Relaxed structures: Pm-3m LaAlO3(100) on Pm-3m SrTiO3(100)

4 cells of LaAlO3(100) on 4 of SrTiO3(100), with [001] along [010]; the film is strained by +3.4% and +3.4% in the plane and −2.0% along its normal. The learned potential PET-MAD placed the film on the substrate, for up to three pairs of terminations. DFT then relaxed up to 6 Å on each side of the interface, with the rest of the substrate held and the rest of the film rigid, and the same atoms of each slab alone.

The interface (20 Al, 20 La, 120 O, 20 Sr and 20 Ti atoms), relaxed in r2SCAN+rVV10:
200
Lattice="7.804 0 0 0 7.804 0 0 0 50.4" pbc="T T F"
O 1.989 0.034 6.578
O 5.891 0.034 6.578
O 0.046 1.979 6.584
O 3.948 1.979 6.584
O 1.989 3.936 6.578
O 5.891 3.936 6.578
O 0.046 5.881 6.584
O 3.948 5.881 6.584
Ti 1.89 1.905 6.672
Ti 5.792 1.905 6.672
Ti 1.89 5.807 6.672
Ti 5.792 5.807 6.672
Sr 3.867 3.886 8.412
Sr 7.769 3.886 8.412
Sr 3.867 7.788 8.412
Sr 7.769 7.788 8.412
O 1.97 1.957 8.512
O 5.872 1.957 8.512
O 1.97 5.859 8.512
O 5.872 5.859 8.512
O 1.979 0.001 10.463
O 5.881 0.001 10.463
Ti 1.908 1.948 10.48
Ti 5.81 1.948 10.48
O 0.022 1.952 10.462
O 3.924 1.952 10.462
O 1.979 3.902 10.463
O 5.881 3.902 10.463
Ti 1.908 5.85 10.48
Ti 5.81 5.85 10.48
O 0.022 5.854 10.462
O 3.924 5.854 10.462
Sr 0 0 12.402
Sr 3.902 0 12.402
O 1.951 1.951 12.402
O 5.853 1.951 12.402
Sr 0 3.902 12.402
Sr 3.902 3.902 12.402
O 1.951 5.853 12.402
O 5.853 5.853 12.402
O 1.951 0 14.353
O 5.853 0 14.353
O 0 1.951 14.353
Ti 1.951 1.951 14.353
O 3.902 1.951 14.353
Ti 5.853 1.951 14.353
O 1.951 3.902 14.353
O 5.853 3.902 14.353
O 0 5.853 14.353
Ti 1.951 5.853 14.353
O 3.902 5.853 14.353
Ti 5.853 5.853 14.353
Sr 0 0 16.304
Sr 3.902 0 16.304
O 1.951 1.951 16.304
O 5.853 1.951 16.304
Sr 0 3.902 16.304
Sr 3.902 3.902 16.304
O 1.951 5.853 16.304
O 5.853 5.853 16.304
O 1.951 0 18.255
O 5.853 0 18.255
O 0 1.951 18.255
Ti 1.951 1.951 18.255
O 3.902 1.951 18.255
Ti 5.853 1.951 18.255
O 1.951 3.902 18.255
O 5.853 3.902 18.255
O 0 5.853 18.255
Ti 1.951 5.853 18.255
O 3.902 5.853 18.255
Ti 5.853 5.853 18.255
O 1.951 1.952 20.187
O 5.852 1.952 20.187
Sr 0 3.91 20.185
Sr 3.901 3.904 20.183
O 1.892 5.854 20.211
O 5.913 5.853 20.211
Sr 0 7.795 20.186
Sr 3.901 7.802 20.184
O 3.903 5.846 22.041
O -0.001 1.944 22.116
Ti 1.951 1.952 22.134
O 3.901 1.958 22.105
Ti 5.857 1.952 22.133
O 1.936 3.907 22.131
O 5.868 3.907 22.131
O 1.95 7.8 22.129
O 5.854 7.8 22.129
Ti 1.964 5.854 22.175
Ti 5.834 5.854 22.174
O 0.001 5.86 22.31
Sr -0.001 0.081 24.023
Sr 3.902 0.073 24
O 1.957 1.952 24.05
Sr 3.902 3.833 24
Sr 7.803 3.823 24.022
O 5.847 1.952 24.05
O 2.174 5.854 24.136
O 5.631 5.855 24.136
O 0 1.954 25.94
Al 1.977 1.952 25.891
Al 5.828 1.952 25.891
Al 1.78 5.854 25.904
Al 6.025 5.854 25.904
O 3.902 1.951 26.003
O 2.014 3.945 25.968
O 5.79 3.945 25.968
O 0.001 5.852 26.023
O 2.01 7.764 25.968
O 5.794 7.764 25.968
La 0.001 0.098 27.728
La 3.902 0.071 27.75
La 0.001 3.805 27.727
La 3.903 3.833 27.749
O 2.272 5.855 27.669
O 5.532 5.855 27.669
O 1.892 1.953 27.759
O 5.912 1.953 27.759
O 0.001 5.856 29.414
O 0.001 1.951 29.619
Al 1.942 1.952 29.597
O 3.903 1.954 29.564
Al 5.864 1.952 29.597
O 1.937 3.908 29.58
O 5.869 3.909 29.58
Al 1.993 5.854 29.556
Al 5.812 5.854 29.557
O 1.94 7.8 29.58
O 5.866 7.801 29.58
O 3.902 5.853 29.711
La 0.001 0.001 31.426
La 3.903 0.001 31.426
O 1.951 1.953 31.426
O 5.853 1.953 31.426
La 0.001 3.903 31.426
La 3.903 3.903 31.426
O 1.951 5.855 31.426
O 5.853 5.855 31.426
O 1.955 0.001 33.276
O 5.857 0.001 33.276
O 0 1.952 33.276
Al 1.952 1.952 33.276
O 3.902 1.952 33.276
Al 5.854 1.952 33.276
O 1.955 3.903 33.276
O 5.857 3.903 33.276
O 0 5.854 33.276
Al 1.952 5.854 33.276
O 3.902 5.854 33.276
Al 5.854 5.854 33.276
La 0.001 0.001 35.126
La 3.903 0.001 35.126
O 1.951 1.953 35.126
O 5.853 1.953 35.126
La 0.001 3.903 35.126
La 3.903 3.903 35.126
O 1.951 5.855 35.126
O 5.853 5.855 35.126
O 1.955 0.001 36.976
O 5.857 0.001 36.976
O 0 1.952 36.975
Al 1.952 1.952 36.976
O 3.902 1.952 36.975
Al 5.854 1.952 36.976
O 1.955 3.903 36.976
O 5.857 3.903 36.976
O 0 5.854 36.975
Al 1.952 5.854 36.976
O 3.902 5.854 36.975
Al 5.854 5.854 36.976
La 3.9 0.004 38.831
La 0.001 0.08 38.798
O 1.901 1.944 38.829
O 5.902 1.956 38.829
La 7.8 3.833 38.797
La 3.901 3.913 38.83
O 5.677 5.845 38.824
O 2.129 5.863 38.822
O 0 5.852 40.333
O 3.9 1.951 40.582
Al 1.902 5.855 40.642
Al 5.904 5.852 40.643
Al 5.799 1.95 40.735
O 7.802 1.949 40.684
Al 2.004 1.954 40.734
O 1.934 3.913 40.662
O 5.872 3.91 40.689
O 1.934 7.798 40.692
O 5.872 7.794 40.668
O 3.902 5.85 40.899
La 0.009 3.961 42.334
La 0.003 7.752 42.334
O 1.503 5.842 42.469
O 6.297 5.873 42.471
O 5.854 1.93 42.612
O 1.93 1.992 42.609
La 3.892 4.073 42.608
La 3.93 7.605 42.611
O 3.905 5.842 43.845

The strained slab of Pm-3m LaAlO3(100) alone (20 Al, 20 La and 60 O atoms), relaxed in r2SCAN+rVV10:
100
Lattice="7.804 0 0 0 7.804 0 0 0 32" pbc="T T F"
O 0 1.842 7.039
O 2.079 7.645 7.001
O 5.725 7.645 7.001
Al 1.993 1.678 7.081
Al 5.812 1.679 7.082
O 3.902 1.887 7.09
O 2.067 4.131 7.077
O 5.738 4.131 7.077
Al 1.731 5.884 7.237
Al 6.073 5.884 7.237
O 0 5.896 7.417
La 0.001 3.724 8.73
La 3.902 3.822 8.722
La 3.903 0.009 8.946
O 1.902 1.911 8.862
O 5.902 1.911 8.862
O 2.284 5.928 8.923
O 5.519 5.927 8.922
La 0.001 0.047 8.988
O 0 5.82 10.617
O 1.884 0.021 10.749
O 5.92 0.021 10.749
O 3.902 1.901 10.692
O 0 2.002 10.74
Al 1.954 1.973 10.75
Al 5.851 1.973 10.75
O 1.986 3.892 10.711
O 5.818 3.892 10.711
Al 1.992 5.825 10.747
Al 5.812 5.825 10.747
O 3.902 5.925 10.925
La 0.001 0.003 12.586
La 3.903 0.003 12.586
O 1.95 1.954 12.586
O 5.852 1.954 12.586
La 0.001 3.905 12.586
La 3.903 3.905 12.586
O 1.95 5.856 12.586
O 5.852 5.856 12.586
O 1.955 0.003 14.436
O 5.857 0.003 14.436
O 0 1.954 14.436
Al 1.952 1.954 14.436
O 3.902 1.954 14.436
Al 5.854 1.954 14.436
O 1.955 3.905 14.436
O 5.857 3.905 14.436
O 0 5.855 14.436
Al 1.952 5.856 14.436
O 3.902 5.855 14.436
Al 5.854 5.856 14.436
La 0.001 0.003 16.286
La 3.903 0.003 16.286
O 1.95 1.954 16.286
O 5.852 1.954 16.286
La 0.001 3.905 16.286
La 3.903 3.905 16.286
O 1.95 5.856 16.286
O 5.852 5.856 16.286
O 1.955 0.003 18.136
O 5.857 0.003 18.136
O 0 1.954 18.136
Al 1.952 1.954 18.136
O 3.902 1.954 18.136
Al 5.854 1.954 18.136
O 1.955 3.905 18.136
O 5.857 3.905 18.136
O 0 5.855 18.136
Al 1.952 5.856 18.136
O 3.902 5.855 18.136
Al 5.854 5.856 18.136
La 3.9 0.005 19.991
La 0 0.082 19.958
O 1.9 1.946 19.989
O 5.901 1.957 19.989
La 7.799 3.834 19.958
La 3.901 3.915 19.991
O 5.677 5.847 19.984
O 2.128 5.865 19.982
O 0 5.854 21.493
O 3.9 1.952 21.742
O 7.801 1.951 21.844
O 1.934 3.915 21.822
O 5.872 3.912 21.849
Al 1.901 5.856 21.802
Al 5.904 5.854 21.803
O 5.872 7.796 21.828
Al 2.003 1.956 21.894
Al 5.799 1.952 21.895
O 1.934 7.8 21.852
O 3.902 5.852 22.059
La 0.008 3.962 23.494
La 0.002 7.754 23.494
O 1.503 5.844 23.629
O 6.296 5.875 23.632
O 5.854 1.932 23.772
O 1.93 1.994 23.769
La 3.892 4.075 23.768
La 3.929 7.607 23.771
O 3.905 5.844 25.005

The interface (20 Al, 20 La, 120 O, 20 Sr and 20 Ti atoms), relaxed in r2SCAN+rVV10:
200
Lattice="7.804 0 0 0 7.804 0 0 0 51.2" pbc="T T F"
O 1.948 1.948 6.873
O 5.85 1.948 6.873
O 1.948 5.85 6.873
O 5.85 5.85 6.873
Sr 0.004 0.002 7.082
Sr 3.906 0.002 7.082
Sr 0.004 3.904 7.082
Sr 3.906 3.904 7.082
O 3.901 1.949 8.819
O 7.803 1.949 8.819
Ti 1.952 1.952 8.774
Ti 5.854 1.952 8.774
O 1.95 3.9 8.818
O 5.852 3.9 8.818
Ti 1.952 5.854 8.774
O 3.901 5.851 8.819
Ti 5.854 5.854 8.774
O 7.803 5.851 8.819
O 1.95 7.802 8.818
O 5.852 7.802 8.818
Sr 0.002 0.001 10.827
Sr 3.904 0.001 10.827
O 1.95 1.949 10.785
O 5.852 1.949 10.785
Sr 0.002 3.903 10.827
Sr 3.904 3.903 10.827
O 1.95 5.851 10.785
O 5.852 5.851 10.785
O 1.951 0 12.72
O 5.853 0 12.72
O 0 1.951 12.72
Ti 1.951 1.951 12.72
O 3.902 1.951 12.72
Ti 5.853 1.951 12.72
O 1.951 3.902 12.72
O 5.853 3.902 12.72
O 0 5.853 12.72
Ti 1.951 5.853 12.72
O 3.902 5.853 12.72
Ti 5.853 5.853 12.72
Sr 0 0 14.671
Sr 3.902 0 14.671
O 1.951 1.951 14.671
O 5.853 1.951 14.671
Sr 0 3.902 14.671
Sr 3.902 3.902 14.671
O 1.951 5.853 14.671
O 5.853 5.853 14.671
O 1.951 0 16.622
O 5.853 0 16.622
O 0 1.951 16.622
Ti 1.951 1.951 16.622
O 3.902 1.951 16.622
Ti 5.853 1.951 16.622
O 1.951 3.902 16.622
O 5.853 3.902 16.622
O 0 5.853 16.622
Ti 1.951 5.853 16.622
O 3.902 5.853 16.622
Ti 5.853 5.853 16.622
Sr 0 0 18.573
Sr 3.902 0 18.573
O 1.951 1.951 18.573
O 5.853 1.951 18.573
Sr 0 3.902 18.573
Sr 3.902 3.902 18.573
O 1.951 5.853 18.573
O 5.853 5.853 18.573
O 3.891 1.905 20.502
Ti 1.987 1.953 20.515
Ti 5.888 1.957 20.517
O 7.792 1.99 20.501
O 1.986 3.901 20.528
O 5.803 3.9 20.521
O 7.792 5.811 20.5
Ti 1.987 5.859 20.514
O 3.89 5.896 20.502
Ti 5.888 5.856 20.517
O 1.9 7.802 20.541
O 5.886 7.802 20.552
Sr 0.063 0.002 22.493
Sr 3.972 0.002 22.507
O 1.916 1.966 22.464
O 5.816 1.976 22.468
Sr 0.062 3.904 22.47
Sr 3.959 3.903 22.471
O 1.914 5.836 22.464
O 5.817 5.826 22.468
O 3.853 1.987 24.222
O 7.763 1.972 24.207
O 3.853 5.82 24.221
O 7.763 5.834 24.208
Ti 2.083 1.946 24.384
Ti 6.002 1.95 24.391
Ti 2.083 5.859 24.383
Ti 6.002 5.855 24.39
O 1.891 0.001 24.576
O 5.805 0.001 24.576
O 1.88 3.903 24.648
O 5.822 3.903 24.66
O 1.838 1.986 26.386
O 5.789 1.986 26.386
O 1.838 5.82 26.385
O 5.788 5.819 26.386
Al 1.808 0 26.46
Al 5.723 0 26.46
Al 2.082 3.904 26.474
Al 5.485 3.903 26.463
O 3.799 0.001 26.646
O 7.698 0.001 26.692
O 3.788 3.903 26.862
La 7.686 1.873 28.243
O 1.444 3.903 28.158
O 6.12 3.903 28.158
La 7.686 5.934 28.242
O 1.881 0.001 28.3
O 5.703 0 28.301
La 3.784 1.818 28.255
La 3.786 5.987 28.258
O 3.787 3.907 29.965
Al 1.833 0.001 30.128
Al 5.741 0.002 30.129
O 7.689 0.004 30.106
O 1.847 1.96 30.079
O 5.733 1.962 30.081
Al 1.79 3.902 30.08
Al 5.785 3.904 30.078
O 1.839 5.844 30.08
O 5.741 5.848 30.081
O 3.787 7.801 30.163
O 7.689 3.898 30.253
O 1.836 0.001 31.948
O 5.738 0.001 31.948
La 3.789 1.952 31.948
La 7.691 1.952 31.948
O 1.836 3.903 31.948
O 5.738 3.903 31.948
La 3.789 5.854 31.948
La 7.691 5.854 31.948
Al 1.837 0.001 33.798
O 3.787 0 33.798
Al 5.739 0.001 33.798
O 7.689 0 33.798
O 1.84 1.952 33.798
O 5.742 1.952 33.798
Al 1.837 3.903 33.798
O 3.787 3.902 33.798
Al 5.739 3.903 33.798
O 7.689 3.902 33.798
O 1.84 5.854 33.798
O 5.742 5.854 33.798
O 1.836 0.001 35.648
O 5.738 0.001 35.648
La 3.789 1.952 35.648
La 7.691 1.952 35.648
O 1.836 3.903 35.648
O 5.738 3.903 35.648
La 3.789 5.854 35.648
La 7.691 5.854 35.648
Al 1.837 0.001 37.497
O 3.787 0 37.497
Al 5.739 0.001 37.497
O 7.689 0 37.497
O 1.84 1.952 37.498
O 5.742 1.952 37.498
Al 1.837 3.903 37.497
O 3.787 3.902 37.497
Al 5.739 3.903 37.497
O 7.689 3.902 37.497
O 1.84 5.854 37.498
O 5.742 5.854 37.498
La 3.783 1.881 39.319
O 1.661 3.893 39.345
O 5.916 3.912 39.344
La 3.788 5.932 39.32
O 1.885 0.004 39.351
La 7.689 1.962 39.352
La 7.688 5.856 39.352
O 5.688 7.796 39.351
O 3.787 3.9 40.854
O 7.687 7.803 41.104
O 1.856 1.958 41.21
O 5.721 1.962 41.184
Al 1.888 3.901 41.165
Al 5.689 3.903 41.163
O 1.855 5.843 41.19
O 5.721 5.847 41.214
O 3.785 7.801 41.206
Al 5.791 0.002 41.256
Al 1.783 7.802 41.257
O 7.69 3.898 41.421
La 3.796 2.009 42.856
La 3.79 5.8 42.856
O 2.28 3.922 42.993
O 5.29 3.89 42.99
O 5.717 0.041 43.131
La 7.679 2.121 43.13
La 7.717 5.653 43.133
O 1.838 7.783 43.133
O 7.693 3.89 44.367

The interface (20 Al, 20 La, 120 O, 20 Sr and 20 Ti atoms), relaxed in r2SCAN+rVV10:
200
Lattice="7.804 0 0 0 7.804 0 0 0 50.4" pbc="T T F"
O 1.948 1.948 7.101
O 5.85 1.948 7.101
O 1.948 5.85 7.101
O 5.85 5.85 7.101
Sr 0.004 0.002 7.31
Sr 3.906 0.002 7.31
Sr 0.004 3.904 7.31
Sr 3.906 3.904 7.31
O 3.901 1.949 9.047
O 7.803 1.949 9.047
Ti 1.952 1.952 9.002
Ti 5.854 1.952 9.002
O 1.95 3.9 9.046
O 5.852 3.9 9.046
Ti 1.952 5.854 9.002
O 3.901 5.851 9.047
Ti 5.854 5.854 9.002
O 7.803 5.851 9.047
O 1.95 7.802 9.046
O 5.852 7.802 9.046
O 1.95 1.949 11.013
O 5.852 1.949 11.013
O 1.95 5.851 11.013
O 5.852 5.851 11.013
Sr 0.002 0.001 11.055
Sr 3.904 0.001 11.055
Sr 0.002 3.903 11.055
Sr 3.904 3.903 11.055
O 1.951 0 12.948
O 5.853 0 12.948
O 0 1.951 12.948
Ti 1.951 1.951 12.948
O 3.902 1.951 12.948
Ti 5.853 1.951 12.948
O 1.951 3.902 12.948
O 5.853 3.902 12.948
O 0 5.853 12.948
Ti 1.951 5.853 12.948
O 3.902 5.853 12.948
Ti 5.853 5.853 12.948
Sr 0 0 14.899
Sr 3.902 0 14.899
O 1.951 1.951 14.899
O 5.853 1.951 14.899
Sr 0 3.902 14.899
Sr 3.902 3.902 14.899
O 1.951 5.853 14.899
O 5.853 5.853 14.899
O 1.951 0 16.85
O 5.853 0 16.85
O 0 1.951 16.85
Ti 1.951 1.951 16.85
O 3.902 1.951 16.85
Ti 5.853 1.951 16.85
O 1.951 3.902 16.85
O 5.853 3.902 16.85
O 0 5.853 16.85
Ti 1.951 5.853 16.85
O 3.902 5.853 16.85
Ti 5.853 5.853 16.85
Sr 0 0 18.801
Sr 3.902 0 18.801
O 1.951 1.951 18.801
O 5.853 1.951 18.801
Sr 0 3.902 18.801
Sr 3.902 3.902 18.801
O 1.951 5.853 18.801
O 5.853 5.853 18.801
O 3.903 5.816 20.613
O 0.001 1.92 20.736
Ti 1.977 1.948 20.722
Ti 5.825 1.949 20.722
O 1.988 0.021 20.765
O 5.818 0.021 20.766
O 3.903 1.991 20.751
O 1.919 3.885 20.767
O 5.887 3.885 20.765
O 0.002 5.889 20.765
Ti 1.966 5.851 20.782
Ti 5.833 5.851 20.782
Sr 7.803 0.098 22.579
Sr 7.803 3.774 22.564
Sr 3.901 3.99 22.747
O 2.189 5.862 22.673
O 5.616 5.859 22.673
O 1.966 1.95 22.768
O 5.84 1.952 22.767
Sr 3.902 7.729 22.752
O 0.001 5.825 23.635
O 0.002 2.036 24.712
Ti 1.928 1.952 24.679
Ti 5.874 1.953 24.679
Ti 1.696 5.854 24.658
O 3.905 5.936 24.743
Ti 6.108 5.855 24.659
O 3.904 1.887 24.803
O 1.944 3.922 24.762
O 5.863 3.922 24.765
O 1.804 7.801 24.764
O 6.004 7.801 24.762
O 0.001 5.829 25.78
La 3.903 4.053 26.602
La 3.902 7.67 26.596
O 1.863 1.954 26.659
O 5.944 1.951 26.659
O 2.235 5.859 26.707
O 5.572 5.862 26.707
La 0.001 0.077 26.799
La 0.002 3.8 26.804
O 1.988 0.01 28.532
O 5.82 0.01 28.534
O 3.904 2.001 28.486
O 1.914 3.9 28.535
O 5.895 3.901 28.534
O 0.002 5.896 28.532
O 0.002 1.923 28.623
Al 2.001 1.953 28.552
Al 5.807 1.953 28.552
Al 1.967 5.856 28.561
Al 5.841 5.857 28.561
O 3.904 5.817 28.706
La 3.904 0.005 30.394
O 2 1.954 30.397
O 5.807 1.955 30.397
La 0.002 3.919 30.417
La 3.904 3.896 30.395
O 1.895 5.859 30.406
O 5.912 5.857 30.405
La 0.002 7.791 30.417
O 1.957 0.003 32.248
O 5.859 0.003 32.248
O 0.002 1.953 32.248
Al 1.954 1.954 32.248
O 3.904 1.953 32.248
Al 5.856 1.954 32.248
O 1.957 3.905 32.248
O 5.859 3.905 32.248
O 0.002 5.855 32.248
Al 1.954 5.856 32.248
O 3.904 5.855 32.248
Al 5.856 5.856 32.248
La 0.003 0.003 34.098
La 3.905 0.003 34.098
O 1.952 1.954 34.098
O 5.854 1.954 34.098
La 0.003 3.905 34.098
La 3.905 3.905 34.098
O 1.952 5.856 34.098
O 5.854 5.856 34.098
O 1.957 0.003 35.948
O 5.859 0.003 35.948
O 0.002 1.953 35.947
Al 1.954 1.954 35.947
O 3.904 1.953 35.947
Al 5.856 1.954 35.947
O 1.957 3.905 35.948
O 5.859 3.905 35.948
O 0.002 5.855 35.947
Al 1.954 5.856 35.947
O 3.904 5.855 35.947
Al 5.856 5.856 35.947
La 0.003 0.003 37.797
La 3.905 0.003 37.797
O 1.952 1.954 37.797
O 5.854 1.954 37.797
La 0.003 3.905 37.797
La 3.905 3.905 37.797
O 1.952 5.856 37.797
O 5.854 5.856 37.797
O 0.002 5.857 39.449
O 1.974 0.011 39.646
O 5.838 0.012 39.642
Al 1.951 1.953 39.619
O 3.904 1.955 39.618
Al 5.858 1.951 39.619
O 1.967 3.892 39.643
O 5.847 3.893 39.647
Al 1.913 5.853 39.635
Al 5.897 5.856 39.635
O 0.002 1.948 39.68
O 3.904 5.848 39.783
La 0.007 0.058 41.527
La 3.903 0.129 41.507
O 5.798 1.95 41.486
O 2.007 1.951 41.486
La 0 3.85 41.526
La 3.907 3.78 41.508
O 1.594 5.85 41.47
O 6.212 5.857 41.47
O 3.904 5.858 42.98
Al 2.176 5.854 43.138
Al 5.633 5.859 43.139
Al 5.887 1.944 43.28
O 0.002 1.954 43.269
Al 1.924 1.96 43.281
O 3.903 1.952 43.323
O 1.871 4.028 43.312
O 5.942 4.035 43.306
O 1.864 7.674 43.31
O 5.941 7.682 43.312

The strained slab of Pm-3m LaAlO3(100) alone (20 Al, 20 La and 60 O atoms), relaxed in r2SCAN+rVV10:
100
Lattice="7.804 0 0 0 7.804 0 0 0 32" pbc="T T F"
O 0.007 6.459 6.951
La 0.005 4.687 8.088
La 0.01 0.382 8.324
O 2.024 1.867 8.329
O 5.786 1.852 8.329
O 2.337 5.738 8.425
O 5.474 5.747 8.425
La 3.905 3.929 8.625
La 3.911 7.786 8.598
O 0.005 6.012 10.029
Al 1.933 1.993 10.233
Al 5.881 1.991 10.232
O 2.079 -0.001 10.252
O 0.004 1.865 10.349
O 3.907 2.037 10.274
O 1.924 3.91 10.288
O 5.891 3.909 10.278
Al 2.001 5.868 10.275
Al 5.813 5.868 10.275
O 5.734 7.803 10.262
O 3.907 5.811 10.53
O 1.991 1.946 12.112
O 5.821 1.952 12.112
La 0.004 3.901 12.079
O 1.804 5.87 12.107
O 6.008 5.862 12.107
La 0.004 7.79 12.114
La 3.905 0.05 12.154
La 3.908 3.869 12.165
O 1.959 0.004 13.965
O 5.861 0.004 13.965
O 0.004 1.954 13.964
Al 1.956 1.955 13.964
O 3.906 1.954 13.964
Al 5.858 1.955 13.964
O 1.959 3.906 13.965
O 5.861 3.906 13.965
O 0.004 5.856 13.964
Al 1.956 5.857 13.964
O 3.906 5.856 13.964
Al 5.858 5.857 13.964
La 0.005 0.004 15.814
La 3.907 0.004 15.814
O 1.955 1.955 15.814
O 5.857 1.955 15.814
La 0.005 3.906 15.814
La 3.907 3.906 15.814
O 1.955 5.857 15.814
O 5.857 5.857 15.814
O 1.959 0.004 17.664
O 5.861 0.004 17.664
O 0.004 1.954 17.664
Al 1.956 1.955 17.664
O 3.906 1.954 17.664
Al 5.858 1.955 17.664
O 1.959 3.906 17.664
O 5.861 3.906 17.664
O 0.004 5.856 17.664
Al 1.956 5.857 17.664
O 3.906 5.856 17.664
Al 5.858 5.857 17.664
La 0.005 0.004 19.514
La 3.907 0.004 19.514
O 1.955 1.955 19.514
O 5.857 1.955 19.514
La 0.005 3.906 19.514
La 3.907 3.906 19.514
O 1.955 5.857 19.514
O 5.857 5.857 19.514
O 0.005 5.858 21.166
Al 1.954 1.954 21.336
O 3.906 1.956 21.335
Al 5.861 1.952 21.335
O 1.976 0.013 21.362
O 5.84 0.013 21.359
O 0.005 1.949 21.396
O 1.969 3.893 21.36
O 5.849 3.894 21.363
Al 1.915 5.854 21.351
Al 5.9 5.857 21.351
O 3.907 5.849 21.5
La 0.009 0.059 23.244
La 3.905 0.13 23.224
O 2.01 1.952 23.203
O 5.801 1.951 23.202
La 3.909 3.781 23.225
La 0.002 3.851 23.243
O 1.596 5.851 23.187
O 6.214 5.859 23.187
O 3.907 5.859 24.697
Al 2.178 5.855 24.854
Al 5.635 5.86 24.855
Al 5.889 1.945 24.997
O 0.004 1.955 24.986
Al 1.926 1.961 24.998
O 3.905 1.952 25.04
O 1.874 4.029 25.029
O 5.944 4.036 25.023
O 1.866 7.675 25.026
O 5.944 7.683 25.029
